Relaxed structures from a DFT study of cleavage through a sheet of interstitial H in the (111) plane of Ge (Fd-3m); 14.31 H per nm² or 2 per primitive cell of the plane, neutral cell, cut between atomic planes 2.46 Å apart

They can include metastable forms, forms that only their symmetry keeps from distorting, and reference structures, such as a clean host or a free molecule. Many lattices were held, and may come from another functional. Learned potentials proposed many of the starting structures, and made any amorphous part.

A slab (10 Ge atoms), relaxed in r2SCAN with the first 2 atoms held:
10
Lattice="4.017 0 0 2.0085 3.4789 0 0 0 26.4" pbc="T T F"
Ge 0 0 12.81
Ge 2.009 1.16 13.63
Ge 2.009 1.16 6.243
Ge 4.017 2.319 7.013
Ge 4.017 2.319 9.512
Ge 0 0 10.335
Ge 2.009 1.16 16.105
Ge 4.017 2.319 16.927
Ge 4.017 2.319 19.426
Ge 0 0 20.197

A slab (10 Ge atoms, net moment 1.5 μB), relaxed in r2SCAN with the first 2 atoms held:
10
Lattice="4.017 0 0 2.0085 3.4789 0 0 0 26.4" pbc="T T F"
Ge 0 0 12.81
Ge 2.009 1.16 13.63
Ge 2.009 1.16 6.26
Ge 4.017 2.319 7.026
Ge 4.017 2.319 9.523
Ge 0 0 10.334
Ge 2.009 1.16 16.105
Ge 4.017 2.319 16.916
Ge 4.017 2.319 19.414
Ge 0 0 20.18

The crystal (Ge), relaxed in PBEsol with the lattice free:
{"group": "Fd-3m", "origin": 2, "cell": {"a": 5.675}, "sites": [["Ge", "8b", 0.125, 0.125, 0.625]]}

A slab (10 Ge and 2 H atoms), relaxed in r2SCAN with the first 2 atoms held:
12
Lattice="4.017 0 0 2.0085 3.4789 0 0 0 26.4" pbc="T T F"
Ge 4.017 0.002 12.809
Ge 2.009 1.161 13.629
H 1.999 1.167 4.774
Ge 1.996 1.168 6.316
Ge 4.005 2.328 7.093
Ge 4.014 2.323 9.541
Ge 4.015 0.003 10.355
Ge 2.011 1.16 16.083
Ge 4.02 2.319 16.898
Ge 4.015 2.322 19.345
Ge 4.015 0.003 20.12
H 4.016 0.002 21.663

A periodic cell of the crystal with a sheet of the guest (Ge5H), relaxed in r2SCAN with its height free:
{"group": "C2/m", "cell": {"a": 6.958, "b": 4.017, "c": 19.31, "beta": 96.9}, "sites": [["Ge", "4i", 0.0464, 0.5, 0.6406], ["Ge", "4i", 0.064, 0, 0.1915], ["Ge", "4i", 0.1067, 0, 0.319], ["Ge", "4i", 0.1737, 0.5, 0.0212], ["Ge", "4i", 0.2165, 0.5, 0.1491], ["H", "4i", 0.0187, 0.5, 0.5599]]}

A periodic cell of the crystal with a sheet of the guest (Ge5H), relaxed in r2SCAN with its height free:
{"group": "C2/m", "cell": {"a": 6.958, "b": 4.017, "c": 19.564, "beta": 96.81}, "sites": [["Ge", "4i", 0.0471, 0.5, 0.6452], ["Ge", "4i", 0.0638, 0, 0.1889], ["Ge", "4i", 0.1062, 0, 0.3149], ["Ge", "4i", 0.1737, 0.5, 0.0208], ["Ge", "4i", 0.2164, 0.5, 0.1472], ["H", "4i", 0.0205, 0.5, 0.5657]]}

A periodic cell of the crystal with a sheet of the guest (Ge5H), relaxed in r2SCAN with its height free:
{"group": "C2", "cell": {"a": 6.958, "b": 4.017, "c": 19.129, "beta": 96.96}, "sites": [["Ge", "4c", 0.0453, 0.6047, 0.6368], ["Ge", "4c", 0.0648, 0.1064, 0.1934], ["Ge", "4c", 0.1077, 0.1047, 0.3224], ["Ge", "4c", 0.1738, 0.6075, 0.0214], ["Ge", "4c", 0.2173, 0.6064, 0.1507], ["H", "4c", 0.0185, 0.6044, 0.5552]]}
